Relaxed structures from a DFT study of an O vacancy near the interface of SiO2 on Si3N4

They can include metastable forms and reference structures, such as a clean host or a free molecule. Learned potentials proposed many of the starting structures, and made any amorphous part.

A periodic cell (H11N81O74Si97, charge +1, net moment 1 μB), relaxed in r2SCAN:
263
Lattice="11.3 0 0 0 11.3 0 0.0291 0.0511 25.4063" pbc="T T T"
O 6.284 10.166 0.141
N 1.743 6.577 0.259
Si 6.866 8.652 0.254
O 8.938 5.963 0.402
N 10.677 7.92 0.424
Si 3.221 9.785 0.354
O 10.476 10.627 0.388
Si 9.566 2.142 0.616
O 11.113 2.67 0.56
O 4.913 5.936 0.715
N 4.196 8.419 0.817
Si 1.127 1.734 0.881
N 1.67 9.342 0.896
Si 3.351 3.841 1.074
Si 6.04 4.825 1.066
N 3.786 11.188 1.113
O 2.494 2.479 1.228
N 8.354 3.1 1.288
Si 5.519 10.95 1.296
Si 9.989 6.647 1.415
N 6.254 1.095 1.577
N 4.97 3.526 1.57
N 6.625 7.987 1.83
N 9.213 0.847 1.883
N 11.187 5.499 1.93
Si 1.506 6.138 1.876
Si 10.579 11.126 1.979
Si 7.748 1.634 2.102
N 0.66 0.866 2.248
N 2.661 4.915 2.203
N 7.053 5.298 2.401
Si 5.044 8.459 2.393
Si 5.451 2.224 2.638
Si 1.31 9.207 2.597
Si 8.026 3.93 2.769
N 5.224 10.098 2.816
N 9.143 7.109 2.903
N 10.976 9.747 2.894
Si 3.76 11.048 2.899
Si 7.384 6.931 2.951
N 1.48 7.536 3.018
H 10.273 9.027 3.019
N 6.998 2.633 3.367
Si 10.986 4.615 3.407
H 3.601 6.957 3.476
N 2.396 10.19 3.522
N 4.263 1.322 3.574
N 0.901 3.427 3.663
N 9.489 3.86 3.705
N 4.413 7.516 3.685
Si 0.716 1.709 3.822
Si 2.412 4.252 3.765
H 9.725 1.863 4.099
N 10.475 1.292 4.454
Si 9.668 6.711 4.539
N 2.455 5.68 4.646
N 11.178 5.988 4.595
N 6.834 7.384 4.576
Si 1.359 6.913 4.681
N 1.962 1.155 4.904
N 3.446 3.539 4.935
Si 3.526 1.881 5.089
N 8.444 5.55 5.107
Si 1.901 10.728 5.111
H 7.383 2.487 5.213
Si 5.251 7.218 5.159
Si 9.041 4.013 5.438
N 0.339 10.412 5.677
Si 10.298 0.315 5.791
N 8.074 2.701 5.941
Si 3.312 4.995 5.912
Si 7.796 6.845 5.922
N 9.286 7.77 5.851
N 4.872 5.671 6.003
N 1.873 7.689 6.173
N 3.089 10.147 6.232
H 10.904 4.943 6.343
N 8.941 10.676 6.274
H 5.572 10.684 6.382
N 5.081 8.285 6.55
N 10.201 4.271 6.627
N 4.196 1.542 6.654
Si 3.368 8.524 6.784
Si 9.317 9.078 6.902
Si 4.307 11.136 6.951
N 10.755 0.856 7.322
N 2.277 5.162 7.324
Si 5.797 5.271 7.421
N 7.011 6.554 7.393
Si 0.374 10.641 7.387
Si 7.491 2.485 7.544
N 6.085 3.546 7.629
Si 1.835 6.789 7.716
N 7.718 9.158 7.751
Si 8.007 10.896 7.753
N 6.82 0.865 7.906
Si 6.345 8.14 7.856
N 10.784 9.284 7.959
Si 4.7 2.55 8.066
N 1.653 0.207 8.151
Si 10.274 3.789 8.234
N 0.609 3.157 8.266
N 3.174 7.683 8.304
Si 0.555 1.495 8.421
N 8.945 2.713 8.506
Si 1.984 4.064 8.609
N 4.246 10.847 8.679
N 4.904 5.544 8.837
N 3.29 3.084 8.857
N 0.603 6.949 8.934
Si 5.692 0.369 9.23
N 8.901 11.176 9.194
Si 0.27 8.604 9.311
Si 4.307 7.021 9.435
Si 2.627 10.967 9.434
N 5.626 8.154 9.462
Si 9.426 1.473 9.609
N 10.249 4.852 9.58
H 5.281 4.987 9.597
N 5.131 1.864 9.687
N 1.731 9.545 9.875
N 11.115 1.279 9.989
N 1.748 4.833 10.149
H 9.385 4.862 10.104
Si 0.275 5.733 10.199
N 6.49 10.649 10.303
Si 3.606 2.304 10.399
N 2.452 1 10.668
Si 8.079 11.174 10.686
Si 5.888 9.14 10.85
N 10.941 8.686 10.906
N 8.468 1.574 11.013
N 3.894 6.504 11.035
H 8.826 7.055 11.066
Si 2.966 5.026 11.342
Si 0.691 0.869 11.389
Si 1.215 9.213 11.478
N 3.756 3.499 11.676
N 11.2 6.243 11.838
Si 10.011 7.54 11.786
O 7.063 8.723 11.933
N 4.49 9.188 11.924
N 8.743 10.729 12.231
Si 3.804 7.641 12.328
N 0.998 10.682 12.291
N 2.071 8.004 12.409
Si 9.132 1.139 12.511
N 10.817 1.582 12.632
O 2.268 5.398 12.778
O 5.727 4.76 12.928
Si 1.188 6.6 12.933
Si 7.478 9.912 13.009
N 6.139 11.049 13.052
Si 4.656 3.54 13.19
N 9.674 8.164 13.35
Si 4.64 10.263 13.325
O 5.542 2.245 13.507
H 10.233 8.994 13.526
O 3.299 11.164 13.554
O 8.142 1.584 13.742
N 4.712 7.052 13.764
Si 1.736 10.756 13.824
Si 6.079 5.97 13.943
O 7.53 6.755 13.95
Si 6.584 1.131 13.964
O 1.397 2.945 14.034
Si 0.186 1.888 14.153
O 0.874 6.869 14.518
O 3.755 3.708 14.566
Si 8.486 7.95 14.565
O 0.892 0.517 14.685
O 1.597 9.413 14.68
N 7.619 9.44 14.67
N 4.878 9.555 14.906
O 10.466 2.398 15.291
Si 2.378 3.252 15.298
Si 4.564 7.923 15.252
O 6.242 5.177 15.371
Si 1.585 8.005 15.447
O 6.427 0.539 15.487
Si 6.322 10.192 15.63
O 3.099 7.612 15.851
O 9.199 7.78 16.013
O 2.472 1.885 16.238
O 1.652 4.425 16.193
O 5.696 7.435 16.341
Si 6.39 6.01 16.749
Si 10.426 2.173 16.893
O 10.573 5.784 16.915
O 0.851 8.237 16.867
O 8.886 1.907 17.246
O 6.19 9.959 17.244
Si 1.729 0.895 17.347
O 0.116 0.961 17.292
Si 0.511 4.792 17.328
Si 9.38 6.808 17.293
O 7.886 6.139 17.39
O 2.035 10.569 17.462
O 11.004 3.435 17.716
O 5.497 5.233 17.819
Si 1.276 9.25 18.065
O 4.633 2.845 18.377
O 6.964 0.714 18.591
Si 7.987 1.928 18.57
Si 5.924 10.806 18.599
O 2.281 1.538 18.739
O 7.198 3.33 18.71
O 9.777 7.53 18.729
O 11.175 9.736 18.738
O 4.479 0.21 18.809
Si 5.715 3.979 18.789
Si 3.837 1.663 19.141
O 2.11 8.348 19.175
Si 10.111 8.875 19.594
O 8.976 1.636 19.811
O 8.692 9.562 19.903
O 6.137 9.85 19.907
O 5.505 4.6 20.253
O 3.659 6.55 20.63
Si 2.352 7.519 20.557
O 3.877 2.109 20.699
O 1.099 6.489 20.868
Si 7.416 9.78 20.891
O 1.805 3.87 21.051
O 10.846 8.925 21.113
Si 8.874 1.035 21.291
Si 4.721 5.505 21.321
O 10.236 0.188 21.569
O 7.665 11.27 21.56
Si 3.078 3.085 21.698
Si 0.927 5.088 21.697
O 2.563 8.737 21.673
O 10.717 4.476 21.814
O 7.293 8.588 21.99
O 5.796 6.387 22.116
O 8.879 2.369 22.213
O 3.996 4.331 22.237
Si 10.793 10.134 22.191
O 1.087 10.815 22.679
O 2.531 1.99 22.797
Si 10.058 3.328 22.778
Si 6.858 7.297 22.917
Si 2.161 9.443 23.043
O 11.262 2.242 23.114
O 1.447 5.411 23.205
O 8.134 6.34 23.293
Si 1.219 1.282 23.37
O 10.08 9.634 23.52
O 1.152 8.449 23.802
O 3.676 6.773 23.938
O 9.377 4.124 24.018
O 3.263 9.955 24.086
Si 2.478 5.745 24.39
N 6.162 7.783 24.405
Si 8.33 5.276 24.526
H 9.231 1.608 24.732
O 1.387 0.917 24.908
O 3.09 4.363 24.955
O 6.879 4.736 25.036
Si 4.713 7.244 25.12
Si 9.926 9.338 25.123
O 8.419 8.934 25.321
Si 1.025 8.111 25.398

A periodic cell (H11N81O74Si97, charge -1, net moment 1 μB), relaxed in r2SCAN:
263
Lattice="11.3 0 0 0 11.3 0 0.0291 0.0511 25.4063" pbc="T T T"
O 6.305 10.141 0.113
Si 6.863 8.618 0.23
O 9.019 5.893 0.333
N 1.795 6.474 0.335
Si 3.214 9.714 0.276
O 10.494 10.59 0.311
N 10.713 7.867 0.433
Si 9.632 2.265 0.675
O 5.002 5.916 0.764
N 4.184 8.359 0.808
N 1.671 9.269 0.849
O 11.084 2.962 0.918
Si 1.153 2.027 1.02
N 3.778 11.141 1.042
Si 6.141 4.799 1.059
N 8.303 3.109 1.277
Si 3.484 3.835 1.294
Si 5.512 10.919 1.253
Si 10.011 6.607 1.401
N 6.274 1.046 1.588
O 2.565 2.538 1.622
N 5.096 3.515 1.689
N 9.268 0.879 1.812
N 6.628 7.965 1.818
Si 10.626 11.135 1.873
N 11.213 5.506 1.989
Si 1.536 6.134 1.957
Si 7.778 1.604 2.062
N 0.683 0.893 2.187
N 2.728 4.962 2.317
N 7.118 5.287 2.413
Si 5.034 8.423 2.369
Si 1.311 9.195 2.558
Si 5.523 2.164 2.7
Si 8.045 3.899 2.798
N 10.989 9.776 2.838
N 5.208 10.068 2.77
Si 7.401 6.928 2.947
N 9.157 7.102 2.888
H 10.275 9.062 2.944
Si 3.755 11.03 2.852
N 1.49 7.546 3.063
N 7.077 2.552 3.397
Si 10.995 4.614 3.446
H 3.624 6.918 3.489
N 2.389 10.192 3.482
N 4.308 1.275 3.596
N 0.898 3.426 3.723
N 9.505 3.845 3.724
N 4.42 7.501 3.693
Si 0.725 1.695 3.818
Si 2.403 4.246 3.839
H 9.74 1.853 4.109
N 10.489 1.269 4.448
Si 9.674 6.716 4.532
N 11.18 5.996 4.627
N 6.846 7.379 4.575
N 2.439 5.673 4.719
Si 1.362 6.923 4.723
N 1.982 1.142 4.88
N 3.459 3.529 4.973
Si 3.546 1.865 5.093
N 8.457 5.547 5.114
Si 1.919 10.715 5.088
H 7.441 2.437 5.224
Si 5.265 7.217 5.166
Si 9.056 4.011 5.456
N 0.36 10.406 5.668
Si 10.32 0.311 5.804
N 9.29 7.777 5.841
Si 7.809 6.845 5.924
N 8.11 2.686 5.959
Si 3.331 4.991 5.955
N 4.892 5.669 6.017
N 1.878 7.701 6.205
N 3.117 10.139 6.198
H 5.61 10.705 6.27
N 8.963 10.671 6.29
H 10.89 4.977 6.374
N 10.21 4.276 6.644
N 5.099 8.285 6.559
N 4.221 1.534 6.652
Si 3.384 8.529 6.797
Si 9.337 9.073 6.907
Si 4.361 11.12 6.902
N 10.781 0.841 7.336
N 2.301 5.163 7.361
Si 5.826 5.265 7.432
N 7.03 6.556 7.398
Si 0.402 10.632 7.383
Si 7.52 2.469 7.561
N 6.114 3.542 7.622
Si 1.851 6.788 7.74
N 7.741 9.152 7.767
Si 8.049 10.89 7.784
N 6.852 0.846 7.895
Si 6.362 8.141 7.873
N 10.805 9.272 7.946
Si 4.72 2.551 8.068
N 1.674 0.185 8.151
N 0.639 3.13 8.248
Si 10.302 3.757 8.238
N 3.196 7.679 8.314
Si 0.57 1.466 8.475
N 8.973 2.687 8.52
Si 1.996 4.045 8.626
N 4.303 10.796 8.611
N 4.937 5.541 8.848
N 3.328 3.103 8.877
N 0.606 6.949 8.935
Si 5.706 0.353 9.204
N 8.92 11.164 9.239
Si 0.289 8.611 9.312
Si 4.319 7.008 9.448
Si 2.68 10.94 9.417
N 5.638 8.141 9.48
N 10.248 4.847 9.562
H 5.28 4.959 9.605
Si 9.451 1.469 9.667
N 5.178 1.862 9.659
N 1.745 9.527 9.875
N 11.134 1.313 10.042
N 1.727 4.827 10.148
H 9.411 4.783 10.124
Si 0.263 5.734 10.187
N 6.477 10.645 10.309
Si 3.645 2.254 10.401
N 2.62 0.902 10.601
Si 8.055 11.186 10.713
N 10.916 8.715 10.886
Si 5.86 9.146 10.863
N 8.404 1.587 11.008
N 3.865 6.491 11.036
H 8.807 7.08 10.996
Si 2.931 5.003 11.347
Si 0.737 1.099 11.532
Si 1.171 9.291 11.479
N 3.68 3.462 11.71
Si 9.979 7.564 11.739
N 11.162 6.261 11.812
N 4.449 9.177 11.924
O 7.017 8.74 11.963
Si 3.74 7.641 12.317
N 0.926 10.749 12.286
N 8.648 10.781 12.294
N 2.022 8.038 12.415
Si 8.981 1.211 12.566
N 10.604 1.666 12.719
O 2.222 5.423 12.765
Si 1.138 6.625 12.916
O 5.581 4.698 12.987
Si 7.396 9.938 13.041
N 6.037 11.054 13.08
Si 4.454 3.531 13.3
N 9.601 8.168 13.302
Si 4.557 10.24 13.34
H 10.136 9.013 13.485
O 3.227 11.126 13.594
O 7.906 1.684 13.722
O 5.266 2.207 13.702
N 4.638 7.037 13.764
Si 1.635 10.816 13.816
Si 5.994 5.947 13.927
O 7.449 6.727 13.881
Si 6.409 1.137 14.019
Si 0.035 1.977 14.184
O 1.085 3.205 14.331
O 0.79 6.88 14.498
Si 8.419 7.907 14.51
O 0.873 0.65 14.656
O 3.526 3.807 14.664
N 7.556 9.402 14.688
O 1.412 9.472 14.683
N 4.819 9.525 14.923
O 10.22 2.281 15.314
Si 4.471 7.902 15.251
O 6.204 5.172 15.353
Si 1.463 8.048 15.422
O 6.342 0.494 15.529
Si 2.19 3.345 15.51
Si 6.259 10.15 15.657
O 2.982 7.647 15.808
O 9.167 7.636 15.927
O 2.429 1.891 16.258
O 5.565 7.388 16.369
O 1.52 4.328 16.698
Si 6.308 5.981 16.741
Si 10.222 2.014 16.886
O 0.75 8.249 16.859
O 10.537 5.762 17.135
O 8.729 1.522 17.2
Si 1.678 0.903 17.346
O 0.071 0.966 17.297
Si 9.293 6.778 17.291
O 6.157 9.917 17.277
O 7.794 6.127 17.389
O 1.96 10.583 17.412
Si 0.231 4.609 17.73
O 10.545 3.324 17.766
O 5.453 5.122 17.77
Si 1.195 9.282 18.038
O 4.681 2.767 18.347
Si 7.949 1.768 18.574
O 7.266 3.24 18.625
Si 5.816 10.747 18.629
O 6.799 0.694 18.744
O 2.249 1.541 18.732
Si 5.784 3.891 18.743
O 9.6 7.587 18.679
O 11.096 9.741 18.732
O 4.356 0.131 18.758
Si 3.817 1.623 19.108
O 2.13 8.456 19.103
Si 9.968 8.909 19.546
O 9.03 1.463 19.729
O 8.564 9.664 19.8
O 6.015 9.83 19.96
Si 0.646 4.868 20.148
O 3.819 6.569 20.132
O 5.701 4.596 20.194
Si 2.451 7.44 20.336
O 1.828 3.8 20.507
O 1.211 6.38 20.506
O 3.922 2.124 20.644
Si 7.354 9.864 20.875
Si 4.792 5.626 21.047
O 10.604 8.774 21.047
O 10.62 4.485 21.107
Si 8.936 0.992 21.269
Si 3.069 3.267 21.407
O 7.63 11.337 21.546
O 10.219 0.086 21.654
O 2.743 8.339 21.668
O 3.881 4.587 21.907
O 8.908 2.427 22.024
O 5.745 6.547 21.956
O 7.262 8.71 22.008
Si 10.829 9.972 22.146
Si 10.017 3.576 22.358
O 1.113 10.258 22.375
O 2.576 2.494 22.712
O 11.248 2.711 22.926
Si 6.779 7.403 22.856
Si 2.15 9.144 22.93
O 8.067 6.497 23.247
O 10.116 9.452 23.494
Si 1.358 2.965 23.629
O 9.348 4.382 23.603
O 1.417 4.641 23.726
O 1.224 8.11 23.774
O 3.661 6.553 23.985
O 3.214 9.746 24.019
Si 8.339 5.372 24.397
N 6.095 7.785 24.378
Si 2.522 5.509 24.557
H 9.537 1.843 24.705
O 1.473 1.904 24.853
O 6.933 4.766 24.989
O 3.345 4.242 25.15
Si 4.691 7.164 25.121
Si 9.953 9.264 25.086
O 8.436 8.869 25.342
Si 1.061 7.984 25.374

A periodic cell (H11N81O74Si97), relaxed in r2SCAN:
263
Lattice="11.3 0 0 0 11.3 0 0.0291 0.0511 25.4063" pbc="T T T"
O 6.284 10.164 0.141
Si 6.865 8.649 0.248
N 1.743 6.575 0.256
Si 3.219 9.785 0.348
O 8.933 5.963 0.402
N 10.678 7.919 0.42
O 10.474 10.625 0.388
Si 9.565 2.144 0.613
O 11.11 2.673 0.567
O 4.913 5.938 0.718
N 4.194 8.418 0.814
Si 1.126 1.734 0.875
N 1.669 9.34 0.894
Si 3.35 3.84 1.073
Si 6.039 4.826 1.065
N 3.785 11.186 1.111
O 2.492 2.479 1.231
N 8.352 3.098 1.291
Si 5.517 10.948 1.294
Si 9.989 6.648 1.409
N 6.253 1.092 1.578
N 4.968 3.526 1.572
N 6.624 7.986 1.828
N 9.212 0.846 1.884
N 11.185 5.5 1.929
Si 1.505 6.138 1.871
Si 10.579 11.125 1.975
Si 7.748 1.633 2.102
N 0.659 0.865 2.245
N 2.659 4.915 2.203
N 7.051 5.297 2.403
Si 5.042 8.457 2.387
Si 5.45 2.223 2.637
Si 1.309 9.206 2.593
Si 8.024 3.929 2.77
N 5.222 10.095 2.815
Si 7.383 6.931 2.949
N 9.142 7.109 2.9
N 10.976 9.747 2.893
Si 3.759 11.046 2.897
N 1.479 7.535 3.017
H 10.273 9.025 3.013
N 6.997 2.631 3.368
Si 10.985 4.616 3.405
H 3.602 6.954 3.474
N 2.394 10.189 3.52
N 4.262 1.32 3.572
N 0.899 3.427 3.663
N 9.488 3.861 3.705
N 4.413 7.514 3.682
Si 0.714 1.708 3.819
Si 2.41 4.251 3.764
H 9.724 1.861 4.1
N 10.475 1.291 4.455
Si 9.668 6.712 4.537
N 2.455 5.679 4.645
N 11.177 5.989 4.594
N 6.834 7.384 4.574
Si 1.36 6.913 4.681
N 1.961 1.154 4.9
N 3.445 3.538 4.932
Si 3.526 1.88 5.088
N 8.445 5.552 5.107
Si 1.901 10.727 5.111
H 7.385 2.487 5.217
Si 5.251 7.218 5.158
Si 9.042 4.016 5.441
N 0.339 10.413 5.677
Si 10.299 0.316 5.794
N 9.286 7.773 5.847
N 8.077 2.702 5.942
Si 3.311 4.995 5.912
Si 7.797 6.848 5.921
N 4.872 5.669 5.999
N 1.873 7.688 6.171
N 3.09 10.146 6.228
H 10.903 4.946 6.349
N 8.941 10.677 6.275
H 5.57 10.684 6.38
N 5.081 8.284 6.546
N 4.197 1.541 6.65
N 10.2 4.272 6.63
Si 3.368 8.523 6.785
Si 9.318 9.08 6.902
Si 4.306 11.136 6.952
N 10.757 0.856 7.323
N 2.276 5.161 7.321
Si 5.798 5.27 7.42
N 7.01 6.554 7.39
Si 0.375 10.641 7.389
Si 7.494 2.483 7.548
N 6.086 3.545 7.625
Si 1.834 6.788 7.717
N 7.719 9.157 7.747
Si 8.009 10.896 7.758
N 6.82 0.865 7.902
Si 6.344 8.14 7.859
N 10.783 9.283 7.957
N 1.655 0.207 8.147
Si 4.7 2.549 8.067
Si 10.276 3.787 8.238
N 0.611 3.155 8.264
N 3.176 7.679 8.301
Si 0.556 1.493 8.429
N 8.947 2.709 8.508
Si 1.985 4.064 8.611
N 4.245 10.846 8.676
N 4.905 5.544 8.833
N 3.291 3.084 8.852
N 0.601 6.949 8.928
Si 5.692 0.367 9.229
N 8.9 11.176 9.198
Si 0.269 8.604 9.314
Si 4.309 7.019 9.439
Si 2.625 10.968 9.437
N 5.627 8.154 9.46
Si 9.429 1.47 9.619
N 10.249 4.853 9.579
H 5.272 4.981 9.593
N 5.131 1.863 9.681
N 1.729 9.544 9.869
N 11.118 1.276 9.993
N 1.751 4.837 10.145
H 9.399 4.838 10.123
Si 0.277 5.735 10.202
N 6.491 10.647 10.296
Si 3.607 2.305 10.402
N 2.454 1.002 10.661
Si 8.078 11.174 10.695
N 10.941 8.684 10.904
Si 5.888 9.139 10.855
N 8.472 1.571 11.019
N 3.9 6.499 11.034
H 8.829 7.054 11.061
Si 2.969 5.022 11.346
Si 0.687 0.87 11.406
Si 1.218 9.211 11.479
N 3.76 3.499 11.669
N 11.199 6.242 11.835
Si 10.009 7.54 11.79
O 7.07 8.721 11.923
N 4.49 9.184 11.92
N 8.744 10.725 12.231
Si 3.804 7.636 12.331
N 1.009 10.679 12.288
N 2.071 7.992 12.388
Si 9.14 1.136 12.522
N 10.821 1.58 12.637
O 2.265 5.394 12.773
O 5.72 4.756 12.929
Si 1.187 6.596 12.938
Si 7.484 9.9 13.015
N 6.143 11.038 13.044
Si 4.65 3.533 13.204
N 9.661 8.16 13.348
Si 4.639 10.26 13.328
O 5.551 2.236 13.476
O 3.301 11.165 13.542
H 10.245 8.967 13.552
O 8.141 1.575 13.743
N 4.703 7.049 13.763
Si 1.74 10.754 13.833
Si 6.072 5.965 13.948
O 7.519 6.755 13.933
Si 6.583 1.123 13.959
O 1.442 2.898 14.014
Si 0.199 1.891 14.171
O 0.867 6.88 14.508
O 3.763 3.693 14.565
Si 8.483 7.932 14.579
O 0.868 0.49 14.684
O 1.63 9.393 14.659
N 7.617 9.429 14.671
N 4.875 9.549 14.903
O 10.477 2.418 15.287
Si 2.367 3.267 15.328
Si 4.554 7.917 15.258
O 6.241 5.18 15.375
O 6.419 0.53 15.478
Si 1.579 7.997 15.459
Si 6.319 10.183 15.631
O 3.094 7.606 15.861
O 9.19 7.757 16.016
O 2.499 1.85 16.222
O 1.649 4.393 16.203
O 5.697 7.437 16.333
Si 6.397 6.014 16.756
Si 10.466 2.26 16.912
O 10.574 5.736 16.93
O 0.831 8.276 16.855
O 8.913 1.947 17.241
O 6.183 9.96 17.244
Si 1.723 0.912 17.34
O 0.115 0.984 17.271
Si 9.415 6.751 17.287
O 7.878 6.145 17.401
O 2.032 10.582 17.466
Si 0.666 4.891 17.597
O 11.047 3.462 17.763
O 5.491 5.241 17.819
Si 1.266 9.27 18.061
O 4.635 2.85 18.373
O 6.992 0.716 18.564
Si 8.007 1.945 18.551
Si 5.935 10.824 18.592
O 2.279 1.536 18.744
O 7.192 3.332 18.715
O 9.753 7.54 18.725
O 11.168 9.751 18.746
O 4.494 0.227 18.814
Si 5.713 3.985 18.781
Si 3.83 1.674 19.132
O 2.104 8.377 19.177
Si 10.105 8.869 19.578
O 8.968 1.645 19.817
O 8.698 9.578 19.919
O 6.141 9.866 19.904
O 5.505 4.603 20.252
Si 2.344 7.523 20.538
O 3.66 6.564 20.627
O 3.876 2.117 20.697
O 1.098 6.529 20.934
Si 7.417 9.791 20.889
O 1.788 3.861 21.073
O 10.841 8.928 21.111
Si 8.867 1.043 21.289
Si 4.711 5.51 21.306
O 10.231 0.2 21.583
O 7.661 11.276 21.574
Si 3.072 3.089 21.692
Si 0.917 5.096 21.682
O 2.576 8.747 21.666
O 10.702 4.489 21.818
O 7.283 8.595 21.992
O 5.788 6.384 22.118
O 8.874 2.37 22.225
O 3.989 4.34 22.234
Si 10.787 10.136 22.178
O 1.084 10.819 22.679
O 2.537 1.986 22.801
Si 10.057 3.334 22.772
Si 6.851 7.299 22.905
Si 2.162 9.446 23.029
O 11.262 2.249 23.12
O 1.428 5.388 23.216
O 8.128 6.343 23.293
Si 1.218 1.283 23.36
O 10.082 9.635 23.517
O 1.156 8.452 23.799
O 3.67 6.768 23.939
O 9.374 4.123 24.025
O 3.259 9.957 24.084
Si 2.47 5.737 24.378
N 6.159 7.78 24.404
Si 8.329 5.277 24.52
H 9.229 1.605 24.733
O 1.382 0.92 24.905
O 3.094 4.363 24.957
O 6.879 4.735 25.038
Si 4.708 7.24 25.115
Si 9.926 9.338 25.114
O 8.42 8.935 25.326
Si 1.026 8.109 25.39
